Relaxed structures: Pbcn W2C(101) on P-3m1 BaMg2Sb2(10-11)

3 cells of W2C(101) on 3 of BaMg2Sb2(10-11), with [11-1] along [2-1-1-3]; the film is strained by +4.9% and −2.1% in the plane and −1.0% along its normal. The learned potential PET-MAD placed the film on the substrate, for up to three pairs of terminations. DFT then relaxed up to 6 Å on each side of the interface, with the rest of the substrate held and the rest of the film rigid, and the same atoms of each slab alone.

The strained slab of Pbcn W2C(101) alone (42 C and 84 W atoms), relaxed in r2SCAN+rVV10:
126
Lattice="2.3879 9.1385 0 -14.3277 0 0 0 0 25.6" pbc="T T F"
C -0.205 1.367 6.954
C -8.961 4.413 6.954
C -3.389 7.459 6.954
C -8.716 0.689 7.229
C -3.145 3.735 7.229
C -11.9 6.782 7.229
W -2.106 2.001 7.279
W -10.862 5.047 7.279
W -5.29 8.093 7.279
W -9.557 2.481 7.616
W -3.985 5.527 7.616
W 1.587 8.574 7.616
W -12.686 0.982 7.705
W -7.114 4.028 7.705
W -1.542 7.074 7.705
W -7.185 1.505 8.606
W -1.613 4.551 8.606
W -10.369 7.597 8.606
W -4.486 2.909 8.665
W 1.086 5.955 8.665
W -7.67 9.001 8.665
C -5.198 0.928 8.833
C 0.374 3.974 8.833
C -8.381 7.021 8.833
C -11.01 1.706 8.854
C -5.438 4.753 8.854
C 0.134 7.799 8.854
W -3.166 0.496 9.127
W -0.348 2.014 9.103
W -11.922 3.542 9.127
W -9.103 5.06 9.103
W -6.35 6.588 9.127
W -3.532 8.106 9.103
W -12.237 0.793 10.337
W -6.665 3.839 10.337
W -1.094 6.885 10.337
W -9.561 2.271 10.374
W -3.989 5.317 10.374
W 1.583 8.363 10.374
C -1.714 1.068 10.617
C -7.468 1.836 10.609
C -10.469 4.114 10.617
C -1.896 4.882 10.609
C -4.898 7.16 10.617
C -10.652 7.928 10.609
W -5.434 1.312 10.947
W -2.668 2.879 10.905
W 0.137 4.358 10.947
W -11.424 5.925 10.905
W -8.618 7.404 10.947
W -5.852 8.971 10.905
W -0.234 1.749 12.045
W -8.99 4.795 12.045
W -3.418 7.841 12.045
W -3.014 0.184 12.104
W -11.77 3.23 12.104
W -6.198 6.277 12.104
C -12.529 1.231 12.352
C -3.937 2.016 12.359
C -6.957 4.277 12.352
C -12.693 5.062 12.359
C -1.385 7.323 12.352
C -7.121 8.108 12.359
W -10.487 0.768 12.649
W -4.915 3.814 12.649
W 0.656 6.861 12.649
W -7.689 2.274 12.663
W -2.117 5.32 12.663
W -10.873 8.367 12.663
W -5.281 1.147 13.791
W -2.497 2.625 13.806
W 0.291 4.193 13.791
W -11.253 5.671 13.806
W -8.465 7.239 13.791
W -5.681 8.717 13.806
C -9.041 1.402 14.074
C -0.437 2.173 14.053
C -3.469 4.448 14.074
C -9.193 5.22 14.053
C -12.225 7.495 14.074
C -3.621 8.266 14.053
W -1.235 0.179 14.379
W -12.731 1.702 14.4
W -9.991 3.225 14.379
W -7.159 4.748 14.4
W -4.419 6.271 14.379
W -1.587 7.794 14.4
W -7.574 2.073 15.49
W -2.002 5.119 15.49
W -10.758 8.165 15.49
W -10.277 0.574 15.616
W -4.705 3.62 15.616
W 0.866 6.666 15.616
C -5.494 1.623 15.796
C 0.077 4.669 15.796
C -8.678 7.715 15.796
C -11.327 2.351 15.909
C -5.755 5.397 15.909
C -0.183 8.444 15.909
W -0.679 2.634 16.068
W -9.435 5.68 16.068
W -3.863 8.726 16.068
W -3.41 1.178 16.156
W -12.165 4.224 16.156
W -6.593 7.271 16.156
W -0.96 0.016 17.117
W -9.716 3.062 17.117
W -4.144 6.108 17.117
W -12.793 1.356 17.177
W -7.221 4.402 17.177
W -1.649 7.448 17.177
W -8.534 0.509 17.623
W -2.962 3.555 17.623
W -11.717 6.601 17.623
C -2.039 1.696 17.694
C -7.804 2.468 17.739
C -10.795 4.742 17.694
C -2.232 5.514 17.739
C -5.223 7.789 17.694
C -10.988 8.56 17.739
W -5.845 1.905 17.752
W -0.273 4.951 17.752
W -9.029 7.997 17.752
W -0.38 2.497 18.58
W -9.135 5.543 18.58
W -3.563 8.589 18.58
